Relaxed structures: R3m KNO3(11-20) on Fm-3m GeTe(100)

4 cells of KNO3(11-20) on 6 of GeTe(100), with [1-100] along [01-3]; the film is strained by +4.5% and −1.9% in the plane and −0.4% along its normal. The learned potential PET-MAD placed the film on the substrate, for up to three pairs of terminations. DFT then relaxed up to 6 Å on each side of the interface, with the rest of the substrate held and the rest of the film rigid, and the same atoms of each slab alone.

The interface (48 Ge, 28 K, 28 N, 84 O and 48 Te atoms), relaxed in r2SCAN+rVV10:
236
Lattice="4.2036 8.4071 0 -8.4071 8.4071 0 0 0 56" pbc="T T F"
Te 0.001 4.084 7.3
Te -4.203 8.287 7.3
Te 0.001 8.287 7.3
Te -4.203 12.491 7.3
Te 0.001 12.491 7.3
Te -4.203 16.695 7.3
Ge -2.101 2.268 7.472
Ge -6.304 6.472 7.472
Ge -2.101 6.472 7.472
Ge 2.103 6.472 7.472
Ge -6.304 10.676 7.472
Ge -2.101 10.676 7.472
Ge -0.004 0.091 10.134
Ge -4.208 4.295 10.134
Ge -0.004 4.295 10.134
Ge -4.208 8.499 10.134
Ge -0.004 8.499 10.134
Ge -4.208 12.702 10.134
Te -2.101 6.205 10.254
Te 2.103 6.205 10.254
Te -6.305 10.408 10.254
Te -2.101 10.408 10.254
Te 2.103 10.408 10.254
Te -2.101 14.612 10.254
Te 0 0 13.276
Ge -2.102 2.102 13.276
Te -4.204 4.204 13.276
Te 0 4.204 13.276
Ge -6.305 6.305 13.276
Ge -2.102 6.305 13.276
Ge 2.102 6.305 13.276
Te -4.204 8.407 13.276
Te 0 8.407 13.276
Ge -6.305 10.509 13.276
Ge -2.102 10.509 13.276
Te -4.204 12.611 13.276
Ge 0 0 16.249
Te -2.102 2.102 16.249
Ge -4.204 4.204 16.249
Ge 0 4.204 16.249
Te -6.305 6.305 16.249
Te -2.102 6.305 16.249
Te 2.102 6.305 16.249
Ge -4.204 8.407 16.249
Ge 0 8.407 16.249
Te -6.305 10.509 16.249
Te -2.102 10.509 16.249
Ge -4.204 12.611 16.249
Te 0 0 19.221
Ge -2.102 2.102 19.221
Te -4.204 4.204 19.221
Te 0 4.204 19.221
Ge -6.305 6.305 19.221
Ge -2.102 6.305 19.221
Ge 2.102 6.305 19.221
Te -4.204 8.407 19.221
Te 0 8.407 19.221
Ge -6.305 10.509 19.221
Ge -2.102 10.509 19.221
Te -4.204 12.611 19.221
Ge 0 0 22.193
Te -2.102 2.102 22.193
Ge -4.204 4.204 22.193
Ge 0 4.204 22.193
Te -6.305 6.305 22.193
Te -2.102 6.305 22.193
Te 2.102 6.305 22.193
Ge -4.204 8.407 22.193
Ge 0 8.407 22.193
Te -6.305 10.509 22.193
Te -2.102 10.509 22.193
Ge -4.204 12.611 22.193
Te -4.217 8.393 25.226
Te 0.005 8.37 25.242
Te -4.206 12.582 25.21
Te 0.003 12.587 25.232
Te -4.206 16.787 25.225
Te -0.008 4.181 25.257
Ge -2.282 6.342 25.317
Ge -2.275 10.535 25.281
Ge -2.283 14.725 25.304
Ge 1.953 6.301 25.39
Ge -6.481 10.516 25.38
Ge 1.939 10.512 25.36
Ge -0.266 4.23 28.02
Ge -4.389 8.433 28.024
Ge 3.935 8.411 28.028
Ge -0.227 8.465 28.002
Ge -4.413 12.623 28.044
Ge -0.194 12.661 28.009
Te -2.097 10.491 28.135
Te 2.1 6.244 28.228
Te -2.11 6.272 28.157
Te -6.285 10.452 28.232
Te 2.083 10.461 28.198
Te -2.086 14.668 28.169
O -3.837 12.84 30.813
O -1.643 4.343 30.927
O -2.745 8.6 30.894
O 3.617 8.561 30.879
K 0.37 2.624 31.587
K -0.705 6.831 31.617
O 0.779 11.735 31.641
O -4.436 7.485 31.655
O 1.902 7.491 31.659
N 2.706 8.441 31.742
K -1.806 11.057 31.679
O -5.445 11.661 31.679
N -4.677 12.642 31.734
K -2.812 15.249 31.657
N -2.568 4.229 31.764
N -3.623 8.426 31.771
O -2.611 5.01 32.747
O 2.646 9.26 32.69
O -4.707 13.417 32.718
O -3.667 9.181 32.774
O 0.53 4.98 33.251
O -6.865 9.198 33.275
O -0.543 9.198 33.261
O -1.629 13.406 33.285
O -0.28 3.252 34.275
N 0.214 4.405 34.316
K -3.974 6.786 34.334
K 2.315 6.793 34.334
O -1.325 7.454 34.292
N -7.166 8.619 34.341
N -0.841 8.613 34.324
K -5.041 10.988 34.342
K 1.278 11 34.325
O -2.414 11.676 34.326
O -3.469 15.877 34.309
N -1.913 12.828 34.356
O 0.427 4.951 35.425
O -6.926 9.162 35.446
O -0.623 9.162 35.429
O -1.665 13.372 35.457
O -2.799 4.966 35.935
O -3.85 9.169 35.935
O 2.455 9.169 35.935
O -4.901 13.373 35.935
K 0.204 2.587 37.034
O -3.093 3.115 37.034
N -2.909 4.362 37.034
K -0.847 6.79 37.034
O -4.144 7.319 37.034
O 2.162 7.318 37.034
N -3.96 8.565 37.034
N 2.345 8.565 37.034
K -1.898 10.994 37.034
O -5.194 11.522 37.034
N -5.011 12.769 37.034
K -2.949 15.197 37.034
O -2.8 4.966 38.132
O -3.85 9.17 38.132
O 2.455 9.17 38.132
O -4.901 13.373 38.132
O 0.354 4.966 38.642
O -7.003 9.169 38.642
O -0.697 9.169 38.642
O -1.748 13.373 38.642
O 0.06 3.115 39.74
N 0.244 4.362 39.74
K -4 6.79 39.74
K 2.306 6.79 39.74
O -7.296 7.318 39.74
O -0.991 7.318 39.74
N -7.113 8.565 39.74
N -0.807 8.565 39.74
K -5.051 10.994 39.74
K 1.255 10.994 39.74
O -2.042 11.522 39.74
N -1.858 12.769 39.74
O 0.353 4.966 40.838
O -7.003 9.17 40.838
O -0.698 9.17 40.838
O -1.749 13.373 40.838
O -2.799 4.966 41.348
O -3.85 9.169 41.348
O 2.455 9.169 41.348
O -4.901 13.373 41.348
K 0.204 2.587 42.447
O -3.093 3.115 42.447
N -2.909 4.362 42.446
K -0.847 6.79 42.447
O -4.144 7.319 42.447
O 2.162 7.318 42.447
N -3.96 8.565 42.446
N 2.345 8.565 42.446
K -1.898 10.994 42.447
O -5.194 11.522 42.447
N -5.011 12.769 42.446
K -2.949 15.197 42.447
O -2.8 4.966 43.544
O -3.85 9.17 43.544
O 2.455 9.17 43.544
O -4.901 13.373 43.544
O 0.421 4.955 44.065
O -6.935 9.159 44.065
O -0.63 9.159 44.065
O -1.681 13.362 44.065
O -0.326 3.263 45.193
N 0.168 4.416 45.165
K -4 6.779 45.168
K 2.306 6.779 45.168
O -1.377 7.466 45.193
N -7.188 8.619 45.165
N -0.883 8.619 45.165
K -5.051 10.983 45.168
K 1.255 10.983 45.168
O -2.427 11.67 45.193
N -1.934 12.823 45.165
O -3.478 15.874 45.193
O 0.447 4.998 46.234
O -6.909 9.201 46.234
O -0.603 9.201 46.234
O -1.654 13.405 46.234
O -2.653 4.975 46.792
O -3.704 9.178 46.792
O 2.602 9.178 46.792
O -4.755 13.382 46.792
N -2.644 4.223 47.8
N -3.695 8.427 47.8
N 2.611 8.426 47.8
N -4.746 12.63 47.8
K 0.24 2.639 47.867
K -0.811 6.843 47.867
O -4.514 7.488 47.88
O 1.791 7.488 47.88
K -1.862 11.046 47.867
O -5.565 11.692 47.88
O 0.74 11.692 47.88
K -2.913 15.25 47.867
O -1.79 4.398 48.699
O -2.841 8.602 48.699
O 3.464 8.602 48.699
O -3.892 12.805 48.699

The strained slab of R3m KNO3(11-20) alone (28 K, 28 N and 84 O atoms), relaxed in r2SCAN+rVV10:
140
Lattice="4.2036 8.4071 0 -8.4071 8.4071 0 0 0 32" pbc="T T F"
O -1.737 4.345 7.092
O -2.789 8.548 7.092
O 3.519 8.55 7.092
O -3.839 12.753 7.093
K 0.277 2.596 7.895
K -0.775 6.799 7.895
O -4.464 7.44 7.915
O 1.84 7.438 7.917
K -1.825 11.003 7.895
O -5.515 11.643 7.916
O 0.79 11.644 7.916
K -2.875 15.207 7.895
N -2.606 4.187 7.983
N -3.655 8.391 7.985
N 2.651 8.39 7.982
N -4.705 12.594 7.985
O -2.636 4.965 8.971
O -3.687 9.169 8.972
O 2.619 9.169 8.97
O -4.737 13.373 8.971
O 0.462 4.965 9.519
O -6.894 9.168 9.52
O -0.588 9.168 9.518
O -1.639 13.372 9.518
O -0.305 3.224 10.561
N 0.185 4.38 10.59
K -3.994 6.754 10.587
K 2.312 6.754 10.587
O -1.357 7.427 10.561
N -7.173 8.584 10.59
N -0.864 8.584 10.588
K -5.045 10.957 10.587
K 1.261 10.957 10.587
O -2.407 11.632 10.561
N -1.917 12.789 10.588
O -3.458 15.833 10.56
O 0.431 4.923 11.692
O -6.925 9.127 11.691
O -0.621 9.127 11.692
O -1.672 13.329 11.691
O -2.794 4.934 12.195
O -3.845 9.138 12.195
O 2.461 9.138 12.195
O -4.896 13.342 12.195
K 0.209 2.556 13.293
N -2.904 4.331 13.293
K -0.842 6.759 13.293
O -4.138 7.287 13.293
O 2.167 7.287 13.293
N -3.955 8.534 13.293
N 2.351 8.534 13.293
K -1.893 10.963 13.293
O -5.189 11.491 13.293
O 1.116 11.491 13.293
N -5.005 12.738 13.293
K -2.944 15.166 13.293
O -2.794 4.935 14.391
O -3.845 9.138 14.391
O 2.46 9.138 14.391
O -4.896 13.342 14.391
O 0.359 4.934 14.901
O -6.997 9.138 14.901
O -0.692 9.138 14.901
O -1.743 13.342 14.901
O 0.065 3.084 16
N 0.249 4.331 15.999
K -3.994 6.759 16
K 2.311 6.759 16
O -0.985 7.287 16
N -7.107 8.534 15.999
N -0.802 8.534 15.999
K -5.045 10.963 16
K 1.26 10.963 16
O -2.036 11.491 16
N -1.853 12.738 15.999
O -3.087 15.694 16
O 0.359 4.935 17.097
O -6.998 9.138 17.097
O -0.692 9.138 17.097
O -1.743 13.342 17.097
O -2.794 4.934 17.608
O -3.845 9.138 17.608
O 2.461 9.138 17.608
O -4.896 13.342 17.608
K 0.209 2.556 18.706
N -2.904 4.331 18.706
K -0.842 6.759 18.706
O -4.138 7.287 18.706
O 2.167 7.287 18.706
N -3.955 8.534 18.706
N 2.351 8.534 18.706
K -1.893 10.963 18.706
O -5.189 11.491 18.706
O 1.116 11.491 18.706
N -5.005 12.738 18.706
K -2.944 15.166 18.706
O -2.794 4.935 19.804
O -3.845 9.138 19.804
O 2.46 9.138 19.804
O -4.896 13.342 19.804
O 0.427 4.924 20.324
O -6.93 9.128 20.324
O -0.624 9.128 20.324
O -1.675 13.331 20.324
N 0.173 4.384 21.425
K -3.994 6.748 21.427
K 2.311 6.748 21.427
N -7.183 8.588 21.425
N -0.878 8.588 21.425
K -5.045 10.952 21.427
K 1.26 10.952 21.427
N -1.928 12.791 21.425
O -0.32 3.232 21.453
O -1.371 7.435 21.453
O -2.422 11.639 21.453
O -3.473 15.842 21.453
O 0.453 4.967 22.493
O -6.904 9.17 22.493
O -0.598 9.17 22.493
O -1.649 13.374 22.493
O -2.647 4.943 23.051
O -3.698 9.147 23.051
O 2.607 9.147 23.051
O -4.749 13.351 23.051
K 0.245 2.608 24.127
N -2.639 4.192 24.059
K -0.806 6.812 24.127
O -4.509 7.457 24.14
O 1.797 7.457 24.14
N -3.69 8.395 24.059
N 2.616 8.395 24.059
K -1.857 11.015 24.127
O -5.56 11.661 24.14
O 0.746 11.661 24.14
N -4.74 12.599 24.059
K -2.908 15.219 24.127
O -1.785 4.367 24.958
O -2.836 8.57 24.958
O 3.47 8.57 24.958
O -3.887 12.774 24.958
